Relaxed crystal structures

Li5V3O8 (P1), relaxed in r2SCAN+U:
{"group": "P1", "cell": {"a": 5.702, "b": 6.524, "c": 7.656, "alpha": 89.87, "beta": 79.5, "gamma": 77.49}, "sites": [["Li", "1a", 0, 0, 0], ["Li", "1a", 0, 0.5082, 0.4953], ["Li", "1a", 0.2431, 0.7629, 0.2363], ["Li", "1a", 0.2541, 0.2677, 0.7436], ["Li", "1a", 0.3706, 0.6292, 0.8742], ["Li", "1a", 0.4886, 0.0027, 0.9981], ["Li", "1a", 0.5045, 0.4958, 0.5043], ["Li", "1a", 0.7462, 0.7629, 0.2443], ["Li", "1a", 0.7485, 0.2581, 0.7385], ["Li", "1a", 0.8731, 0.1294, 0.3739], ["V", "1a", 0.1101, 0.376, 0.1202], ["V", "1a", 0.1374, 0.8757, 0.6199], ["V", "1a", 0.3715, 0.1356, 0.3676], ["V", "1a", 0.6164, 0.8894, 0.6195], ["V", "1a", 0.6253, 0.3888, 0.1195], ["V", "1a", 0.8705, 0.6355, 0.8672], ["O", "1a", 0.0438, 0.6783, 0.0465], ["O", "1a", 0.0915, 0.1769, 0.544], ["O", "1a", 0.1759, 0.587, 0.6874], ["O", "1a", 0.1818, 0.0849, 0.1857], ["O", "1a", 0.3092, 0.4326, 0.303], ["O", "1a", 0.3106, 0.9396, 0.7933], ["O", "1a", 0.4187, 0.3284, 0.959], ["O", "1a", 0.4303, 0.8302, 0.4306], ["O", "1a", 0.5573, 0.1813, 0.5555], ["O", "1a", 0.5731, 0.6794, 0.0524], ["O", "1a", 0.658, 0.0867, 0.1972], ["O", "1a", 0.6966, 0.5845, 0.6942], ["O", "1a", 0.8187, 0.4406, 0.2942], ["O", "1a", 0.8197, 0.9331, 0.8042], ["O", "1a", 0.9323, 0.3305, 0.9298], ["O", "1a", 0.9321, 0.8289, 0.4582]]}

Li3V2O5 (P-1), relaxed in r2SCAN+U:
{"group": "P-1", "cell": {"a": 4.987, "b": 7.714, "c": 5.806, "alpha": 112.69, "beta": 74.21, "gamma": 71.46}, "sites": [["Li", "1a", 0, 0, 0], ["Li", "1b", 0, 0, 0.5], ["Li", "2i", 0.4166, 0.1967, 0.9921], ["Li", "2i", 0.812, 0.3921, 0.9947], ["V", "2i", 0.403, 0.1887, 0.4945], ["V", "2i", 0.7956, 0.4007, 0.5029], ["O", "2i", 0.6, 0.3004, 0.2611], ["O", "2i", 0.9855, 0.5122, 0.2734], ["O", "2i", 0.4107, 0.7006, 0.2791], ["O", "2i", 0.7727, 0.9063, 0.2677], ["O", "2i", 0.2092, 0.1168, 0.2736]]}

Li2AlVO4 (Imma), relaxed in r2SCAN+U:
{"group": "Imma", "cell": {"a": 5.675, "b": 5.774, "c": 8.325}, "sites": [["Li", "4a", 0, 0, 0], ["Li", "4d", 0.25, 0.25, 0.75], ["V", "4b", 0, 0, 0.5], ["Al", "4c", 0.25, 0.25, 0.25], ["O", "8h", 0, 0.0252, 0.2538], ["O", "8i", 0.2403, 0.25, 0.4826]]}

Li5Al3V2O10 (P1), relaxed in r2SCAN+U:
{"group": "P1", "cell": {"a": 4.937, "b": 7.623, "c": 4.918, "alpha": 77.55, "beta": 99.35, "gamma": 70.5}, "sites": [["Li", "1a", 0.791, 0.896, 0.5], ["Li", "1a", 0.5961, 0.7986, -0.0055], ["Li", "1a", 0.3953, 0.1952, 0.0049], ["Li", "1a", 0.1887, 0.599, 0.9927], ["Li", "1a", 0.7908, 0.3942, -0.001], ["Al", "1a", -0.021, -0.0069, 0.0012], ["Al", "1a", 0.1961, 0.0906, 0.5029], ["Al", "1a", 0.5926, 0.2862, 0.487], ["V", "1a", -0.019, 0.5012, 0.4938], ["V", "1a", 0.3964, 0.6929, 0.5105], ["O", "1a", 0.8099, 0.1439, 0.2542], ["O", "1a", 0.2146, 0.3235, 0.2862], ["O", "1a", 0.5989, 0.5225, 0.2706], ["O", "1a", -0.0057, 0.7571, 0.2402], ["O", "1a", 0.3496, 0.9515, 0.2571], ["O", "1a", 0.1904, 0.8689, 0.754], ["O", "1a", 0.595, 0.0596, 0.7399], ["O", "1a", 0.9761, 0.2305, 0.7291], ["O", "1a", 0.3889, 0.445, 0.72], ["O", "1a", 0.7867, 0.6427, 0.7359]]}

Li2VO(PO4) (C2/c), relaxed in r2SCAN+U:
{"group": "C2/c", "cell": {"a": 7.496, "b": 7.809, "c": 7.159, "beta": 119.19}, "sites": [["Li", "8f", 0.1679, 0.7752, 0.249], ["V", "4b", 0, 0.5, 0], ["P", "4e", 0, 0.1246, 0.25], ["O", "8f", 0.1881, 0.0069, 0.3484], ["O", "8f", 0.0133, 0.2392, 0.0817], ["O", "4e", 0, 0.5939, 0.25]]}

Li5Al3V2O10 (C2/m), relaxed in r2SCAN+U:
{"group": "C2/m", "cell": {"a": 5.108, "b": 14.027, "c": 4.986, "beta": 112.05}, "sites": [["Li", "2b", 0, 0.5, 0], ["Li", "4h", 0, 0.205, 0.5], ["Li", "4h", 0, 0.4021, 0.5], ["Al", "2c", 0, 0, 0.5], ["Al", "4g", 0, 0.0992, 0], ["V", "4g", 0, 0.3038, 0], ["O", "4i", 0.2079, 0, 0.2538], ["O", "8j", 0.2369, 0.1959, 0.2283], ["O", "8j", 0.2723, 0.4029, 0.2353]]}

Li4V3O8 (R-3m), relaxed in r2SCAN+U:
{"group": "R-3m", "cell": {"a": 5.721, "c": 14.308}, "sites": [["Li", "3b", 0, 0, 0.5], ["Li", "9e", 0.5, 0, 0], ["V", "9d", 0.5, 0, 0.5], ["O", "6c", 0, 0, 0.2459], ["O", "18h", 0.1607, 0.8393, 0.0964]]}
